Relaxed structures: R-3m Sb(0001) on Fd-3m Si(100)

7 cells of Sb(0001) on 8 of Si(100), with [10-10] along [011]; the film is strained by +2.4% and +1.4% in the plane and −2.6% along its normal. The learned potential PET-MAD placed the film on the substrate, for up to three pairs of terminations. DFT then relaxed up to 6 Å on each side of the interface, with the rest of the substrate held and the rest of the film rigid, and the same atoms of each slab alone.

The interface (H16Sb56Si136), relaxed in r2SCAN+rVV10:
208
Lattice="-7.6806 0 0 -3.8403 -15.3612 0 0 0 51.2" pbc="T T F"
H -9.598 -13.702 6.741
H -5.758 -13.702 6.741
H -9.598 -9.861 6.741
H -5.758 -9.861 6.741
H -5.758 -6.021 6.741
H -1.918 -6.021 6.741
H -5.758 -2.181 6.741
H -1.918 -2.181 6.741
H -9.606 -11.671 7.891
H -5.766 -11.671 7.891
H -9.606 -7.83 7.891
H -5.766 -7.83 7.891
H -5.766 -3.99 7.891
H -1.926 -3.99 7.891
H -5.766 -0.15 7.891
H -1.926 -0.15 7.891
Si -9.601 -13.138 8.115
Si -5.761 -13.138 8.115
Si -9.601 -9.298 8.115
Si -5.761 -9.298 8.115
Si -5.761 -5.457 8.115
Si -1.921 -5.457 8.115
Si -5.761 -1.617 8.115
Si -1.921 -1.617 8.115
Si -7.682 -13.466 9.406
Si -3.842 -13.466 9.406
Si -7.682 -9.625 9.406
Si -3.842 -9.625 9.406
Si -7.682 -5.785 9.406
Si -3.842 -5.785 9.406
Si -7.682 -1.945 9.406
Si -3.842 -1.945 9.406
Si -7.68 -11.543 10.762
Si -3.84 -11.543 10.762
Si -7.68 -7.703 10.762
Si -3.84 -7.703 10.762
Si -7.68 -3.863 10.762
Si -3.84 -3.863 10.762
Si -7.68 -0.022 10.762
Si -3.84 -0.022 10.762
Si -9.601 -15.359 12.118
Si -5.761 -15.359 12.118
Si -9.601 -11.519 12.118
Si -5.761 -11.519 12.118
Si -5.761 -7.679 12.118
Si -1.921 -7.679 12.118
Si -5.761 -3.838 12.118
Si -1.921 -3.838 12.118
Si -9.601 -13.441 13.473
Si -5.76 -13.441 13.473
Si -9.601 -9.601 13.473
Si -5.76 -9.601 13.473
Si -5.76 -5.76 13.473
Si -1.92 -5.76 13.473
Si -5.76 -1.92 13.473
Si -1.92 -1.92 13.473
Si -7.681 -13.441 14.831
Si -3.84 -13.441 14.831
Si -7.681 -9.601 14.831
Si -3.84 -9.601 14.831
Si -7.681 -5.76 14.831
Si -3.84 -5.76 14.831
Si -7.681 -1.92 14.831
Si -3.84 -1.92 14.831
Si -7.681 -11.521 16.189
Si -3.84 -11.521 16.189
Si -7.681 -7.681 16.189
Si -3.84 -7.681 16.189
Si -7.681 -3.84 16.189
Si -3.84 -3.84 16.189
Si -3.84 0 16.189
Si 0 0 16.189
Si -9.601 -11.521 17.546
Si -5.76 -11.521 17.546
Si -5.76 -7.681 17.546
Si -1.92 -7.681 17.546
Si -5.76 -3.84 17.546
Si -1.92 -3.84 17.546
Si -5.76 0 17.546
Si -1.92 0 17.546
Si -9.601 -13.441 18.904
Si -5.76 -13.441 18.904
Si -9.601 -9.601 18.904
Si -5.76 -9.601 18.904
Si -5.76 -5.76 18.904
Si -1.92 -5.76 18.904
Si -5.76 -1.92 18.904
Si -1.92 -1.92 18.904
Si -7.681 -13.441 20.262
Si -3.84 -13.441 20.262
Si -7.681 -9.601 20.262
Si -3.84 -9.601 20.262
Si -7.681 -5.76 20.262
Si -3.84 -5.76 20.262
Si -7.681 -1.92 20.262
Si -3.84 -1.92 20.262
Si -7.681 -11.521 21.62
Si -3.84 -11.521 21.62
Si -7.681 -7.681 21.62
Si -3.84 -7.681 21.62
Si -7.681 -3.84 21.62
Si -3.84 -3.84 21.62
Si -3.84 0 21.62
Si 0 0 21.62
Si -9.601 -11.521 22.977
Si -5.76 -11.521 22.977
Si -5.76 -7.681 22.977
Si -1.92 -7.681 22.977
Si -5.76 -3.84 22.977
Si -1.92 -3.84 22.977
Si -5.76 0 22.977
Si -1.92 0 22.977
Si -9.601 -13.441 24.335
Si -5.76 -13.441 24.335
Si -9.601 -9.601 24.335
Si -5.76 -9.601 24.335
Si -5.76 -5.76 24.335
Si -1.92 -5.76 24.335
Si -5.76 -1.92 24.335
Si -1.92 -1.92 24.335
Si -3.857 -9.604 25.641
Si -3.859 -5.749 25.643
Si -3.842 -13.516 25.691
Si -7.671 -13.357 25.699
Si -7.669 -2.005 25.698
Si -3.844 -1.842 25.689
Si -7.669 -9.583 25.767
Si -7.668 -5.773 25.769
Si -3.869 -11.54 26.939
Si -3.876 -3.812 26.945
Si -7.631 -15.246 27.045
Si -3.88 -7.677 26.962
Si -7.629 -0.116 27.044
Si -7.681 -11.495 27.172
Si -7.694 -7.678 27.193
Si -7.685 -3.861 27.178
Si -9.544 -15.322 28.415
Si -9.725 -11.486 28.377
Si -2.06 -7.67 28.398
Si -2.053 -3.865 28.379
Si -1.863 -0.041 28.408
Si -5.668 -11.53 28.471
Si -5.68 -7.678 28.506
Si -5.674 -3.824 28.487
Si -4.976 -13.503 29.586
Si -10.249 -13.416 29.631
Si -4.914 -9.618 29.639
Si -4.906 -5.742 29.64
Si -4.953 -1.851 29.601
Si -2.505 -9.583 29.75
Si -2.543 -1.936 29.663
Si -2.5 -5.763 29.763
Sb -9.254 -12.109 31.768
Sb -9.161 -7.749 31.82
Sb -1.53 -3.355 31.761
Sb -5.375 -14.255 32.07
Sb -5.363 -1.248 32.124
Sb -5.403 -9.856 32.202
Sb -5.387 -5.584 32.211
Sb -7.98 -14.179 33.396
Sb -3.982 -12.121 33.426
Sb -3.892 -7.737 33.481
Sb -3.92 -3.369 33.454
Sb -7.936 -1.308 33.458
Sb -7.936 -9.85 33.591
Sb -7.918 -5.59 33.601
Sb -6.657 -7.735 35.509
Sb -10.423 -14.337 35.641
Sb -6.609 -12.107 35.601
Sb -6.617 -3.385 35.572
Sb -2.757 -9.936 35.688
Sb -2.759 -5.545 35.691
Sb -2.747 -1.144 35.652
Sb -5.292 -14.325 37.115
Sb -9.132 -12.131 37.115
Sb -5.292 -9.937 37.115
Sb -9.132 -7.742 37.115
Sb -5.292 -5.548 37.115
Sb -1.451 -3.353 37.115
Sb -5.292 -1.159 37.115
Sb -7.852 -14.325 39.319
Sb -4.011 -12.131 39.319
Sb -7.852 -9.937 39.319
Sb -4.011 -7.742 39.319
Sb -7.852 -5.548 39.319
Sb -4.011 -3.353 39.319
Sb -7.852 -1.159 39.319
Sb -10.408 -14.329 40.771
Sb -6.567 -12.134 40.771
Sb -2.727 -9.94 40.771
Sb -6.567 -7.745 40.771
Sb -2.727 -5.551 40.771
Sb -6.567 -3.356 40.771
Sb -2.727 -1.162 40.771
Sb -5.272 -14.323 43.056
Sb -9.113 -12.128 43.056
Sb -5.272 -9.934 43.056
Sb -9.113 -7.739 43.056
Sb -5.272 -5.545 43.056
Sb -1.432 -3.35 43.056
Sb -5.272 -1.156 43.056
Sb -7.823 -14.325 44.515
Sb -3.983 -12.131 44.515
Sb -7.823 -9.936 44.515
Sb -3.983 -7.742 44.515
Sb -7.823 -5.547 44.515
Sb -3.983 -3.353 44.515
Sb -7.823 -1.158 44.515

The strained slab of R-3m Sb(0001) alone (Sb56), relaxed in r2SCAN+rVV10:
56
Lattice="-7.6806 0 0 -3.8403 -15.3612 0 0 0 25.92" pbc="T T F"
Sb -5.35 -14.296 6.646
Sb -9.191 -12.101 6.645
Sb -5.35 -9.907 6.646
Sb -9.19 -7.713 6.646
Sb -5.351 -5.518 6.646
Sb -1.51 -3.323 6.646
Sb -5.35 -1.129 6.646
Sb -7.917 -14.295 8.135
Sb -4.077 -12.101 8.135
Sb -7.917 -9.907 8.136
Sb -4.077 -7.712 8.136
Sb -7.917 -5.517 8.136
Sb -4.077 -3.323 8.136
Sb -7.917 -1.129 8.136
Sb -10.46 -14.3 10.39
Sb -6.62 -12.106 10.39
Sb -2.779 -9.911 10.39
Sb -6.62 -7.717 10.39
Sb -2.779 -5.522 10.39
Sb -6.62 -3.328 10.39
Sb -2.779 -1.133 10.39
Sb -5.345 -14.3 11.865
Sb -9.185 -12.105 11.865
Sb -5.345 -9.911 11.865
Sb -9.185 -7.717 11.865
Sb -5.345 -5.522 11.865
Sb -1.505 -3.328 11.865
Sb -5.345 -1.133 11.865
Sb -7.905 -14.3 14.069
Sb -4.065 -12.105 14.069
Sb -7.905 -9.911 14.069
Sb -4.065 -7.717 14.069
Sb -7.905 -5.522 14.069
Sb -4.065 -3.328 14.069
Sb -7.905 -1.133 14.069
Sb -10.461 -14.303 15.522
Sb -6.621 -12.108 15.522
Sb -2.781 -9.914 15.522
Sb -6.621 -7.72 15.522
Sb -2.781 -5.525 15.522
Sb -6.621 -3.331 15.522
Sb -2.781 -1.136 15.522
Sb -5.326 -14.297 17.806
Sb -9.166 -12.103 17.806
Sb -5.326 -9.908 17.806
Sb -9.166 -7.714 17.806
Sb -5.326 -5.519 17.806
Sb -1.486 -3.325 17.806
Sb -5.326 -1.131 17.806
Sb -7.877 -14.3 19.266
Sb -4.036 -12.105 19.266
Sb -7.877 -9.911 19.266
Sb -4.036 -7.716 19.266
Sb -7.877 -5.522 19.266
Sb -4.036 -3.327 19.266
Sb -7.877 -1.133 19.266
